Relaxed structures from a DFT study of TiCl adsorbed on Si-terminated C49-TiSi2(021) (axes a < c < b)

They can include metastable forms and reference structures, such as a clean host or a free molecule. Learned potentials proposed many of the starting structures, and made any amorphous part.

A slab (ClSi60Ti31), relaxed in rev-vdW-DF2 with the first 50 atoms held:
92
Lattice="11.7086 0 0 -1.6479 11.592 0 0 0 25" pbc="T T F"
Si 1.822 2.099 6
Si 10.859 4.418 6
Si 8.188 6.736 6
Si 5.517 9.055 6
Si 2.845 11.373 6
Si 8.806 2.053 6.371
Si 6.135 4.371 6.371
Si 3.464 6.689 6.371
Si 0.793 9.008 6.371
Si 9.83 11.326 6.371
Ti 7.108 0.096 7.026
Ti 4.437 2.414 7.026
Ti 1.766 4.732 7.026
Ti -0.906 7.051 7.026
Ti 8.132 9.369 7.026
Ti 11.299 2.226 7.299
Ti 8.627 4.544 7.299
Ti 5.956 6.863 7.299
Ti 3.285 9.181 7.299
Ti 0.614 11.499 7.299
Si 9.6 0.269 7.954
Si 6.929 2.587 7.954
Si 4.258 4.906 7.954
Si 1.586 7.224 7.954
Si -1.085 9.543 7.954
Si 4.876 0.222 8.325
Si 2.205 2.541 8.325
Si -0.466 4.859 8.325
Si 8.571 7.177 8.325
Si 5.9 9.496 8.325
Si 0.732 0.844 9.162
Si 9.77 3.162 9.162
Si 7.098 5.481 9.162
Si 4.427 7.799 9.162
Si 1.756 10.117 9.162
Si 7.717 0.797 9.533
Si 5.045 3.115 9.533
Si 2.374 5.434 9.533
Si -0.297 7.752 9.533
Si 8.74 10.07 9.533
Ti 3.347 1.158 10.188
Ti 0.676 3.477 10.188
Ti 9.713 5.795 10.188
Ti 7.042 8.114 10.188
Ti 4.371 10.432 10.188
Ti 10.209 0.97 10.46
Ti 7.538 3.289 10.46
Ti 4.866 5.607 10.46
Ti 2.195 7.926 10.46
Ti -0.476 10.244 10.46
Si 5.843 1.329 11.123
Si 3.165 3.654 11.123
Si 0.495 5.98 11.129
Si 9.538 8.291 11.135
Si 6.875 10.605 11.129
Si 1.139 1.311 11.51
Si 10.176 3.645 11.516
Si 7.515 5.96 11.532
Si 4.848 8.269 11.516
Si 2.161 10.586 11.51
Si 8.722 1.944 12.318
Si 6.043 4.265 12.326
Si 3.368 6.591 12.318
Si 0.698 8.905 12.331
Si 9.741 11.218 12.331
Si 3.94 1.842 12.74
Si 1.24 4.168 12.785
Si 10.281 6.46 12.807
Si 7.62 8.77 12.807
Si 4.976 11.088 12.785
Ti 11.25 2.181 13.337
Ti 3.248 9.126 13.337
Ti 8.56 4.478 13.374
Ti 5.9 6.786 13.374
Ti 0.58 11.461 13.363
Ti 6.51 2.017 13.549
Ti 3.752 4.41 13.549
Ti 1.114 6.69 13.606
Ti 10.157 9.005 13.614
Ti 7.49 11.318 13.606
Si 1.975 2.431 14.371
Si -0.556 4.766 14.362
Si 8.497 7.092 14.377
Si 5.821 9.394 14.362
Si 3.152 11.571 14.371
Si 8.895 2.132 14.643
Si 3.531 6.788 14.643
Si 6.13 4.365 14.678
Si 0.885 9.109 14.651
Si 9.917 11.432 14.651
Ti 4.281 2.235 15.343
Cl 4.598 2.599 17.51

A slab (ClSi60Ti31, net moment 0.6 μB), relaxed in rev-vdW-DF2 with the first 50 atoms held:
92
Lattice="11.7086 0 0 -1.6479 11.592 0 0 0 25" pbc="T T F"
Si 1.822 2.099 6
Si 10.859 4.418 6
Si 8.188 6.736 6
Si 5.517 9.055 6
Si 2.845 11.373 6
Si 8.806 2.053 6.371
Si 6.135 4.371 6.371
Si 3.464 6.689 6.371
Si 0.793 9.008 6.371
Si 9.83 11.326 6.371
Ti 7.108 0.096 7.026
Ti 4.437 2.414 7.026
Ti 1.766 4.732 7.026
Ti -0.906 7.051 7.026
Ti 8.132 9.369 7.026
Ti 11.299 2.226 7.299
Ti 8.627 4.544 7.299
Ti 5.956 6.863 7.299
Ti 3.285 9.181 7.299
Ti 0.614 11.499 7.299
Si 9.6 0.269 7.954
Si 6.929 2.587 7.954
Si 4.258 4.906 7.954
Si 1.586 7.224 7.954
Si -1.085 9.543 7.954
Si 4.876 0.222 8.325
Si 2.205 2.541 8.325
Si -0.466 4.859 8.325
Si 8.571 7.177 8.325
Si 5.9 9.496 8.325
Si 0.732 0.844 9.162
Si 9.77 3.162 9.162
Si 7.098 5.481 9.162
Si 4.427 7.799 9.162
Si 1.756 10.117 9.162
Si 7.717 0.797 9.533
Si 5.045 3.115 9.533
Si 2.374 5.434 9.533
Si -0.297 7.752 9.533
Si 8.74 10.07 9.533
Ti 3.347 1.158 10.188
Ti 0.676 3.477 10.188
Ti 9.713 5.795 10.188
Ti 7.042 8.114 10.188
Ti 4.371 10.432 10.188
Ti 10.209 0.97 10.46
Ti 7.538 3.289 10.46
Ti 4.866 5.607 10.46
Ti 2.195 7.926 10.46
Ti -0.476 10.244 10.46
Si 5.848 1.341 11.138
Si 0.512 5.967 11.141
Si 9.53 8.302 11.141
Si 3.158 3.665 11.15
Si 6.879 10.598 11.15
Si 1.151 1.319 11.517
Si 10.217 3.602 11.482
Si 7.471 5.985 11.482
Si 4.838 8.28 11.517
Si 2.174 10.6 11.515
Si 3.363 6.584 12.327
Si 0.703 8.904 12.325
Si 9.74 11.211 12.327
Si 8.73 1.948 12.367
Si 6.043 4.28 12.366
Si 10.305 6.477 12.722
Si 3.932 1.836 12.804
Si 4.959 11.106 12.805
Si 1.218 4.143 12.881
Si 7.625 8.745 12.88
Ti 8.582 4.493 13.139
Ti 11.264 2.157 13.346
Ti 5.893 6.818 13.347
Ti 3.24 9.136 13.343
Ti 0.575 11.448 13.343
Ti 6.472 2.061 13.61
Ti 3.796 4.367 13.614
Ti 1.101 6.689 13.62
Ti 10.162 8.987 13.62
Ti 7.484 11.328 13.614
Si 4.813 0.149 14.36
Si 2.144 2.444 14.374
Si 11.005 4.827 14.394
Si 8.573 6.938 14.393
Si 5.812 9.422 14.374
Si 3.536 6.784 14.645
Si 0.879 9.107 14.641
Si 9.913 11.411 14.644
Si 8.914 2.172 14.736
Si 6.239 4.494 14.736
Ti 8.634 4.553 15.761
Cl 8.66 4.583 17.981
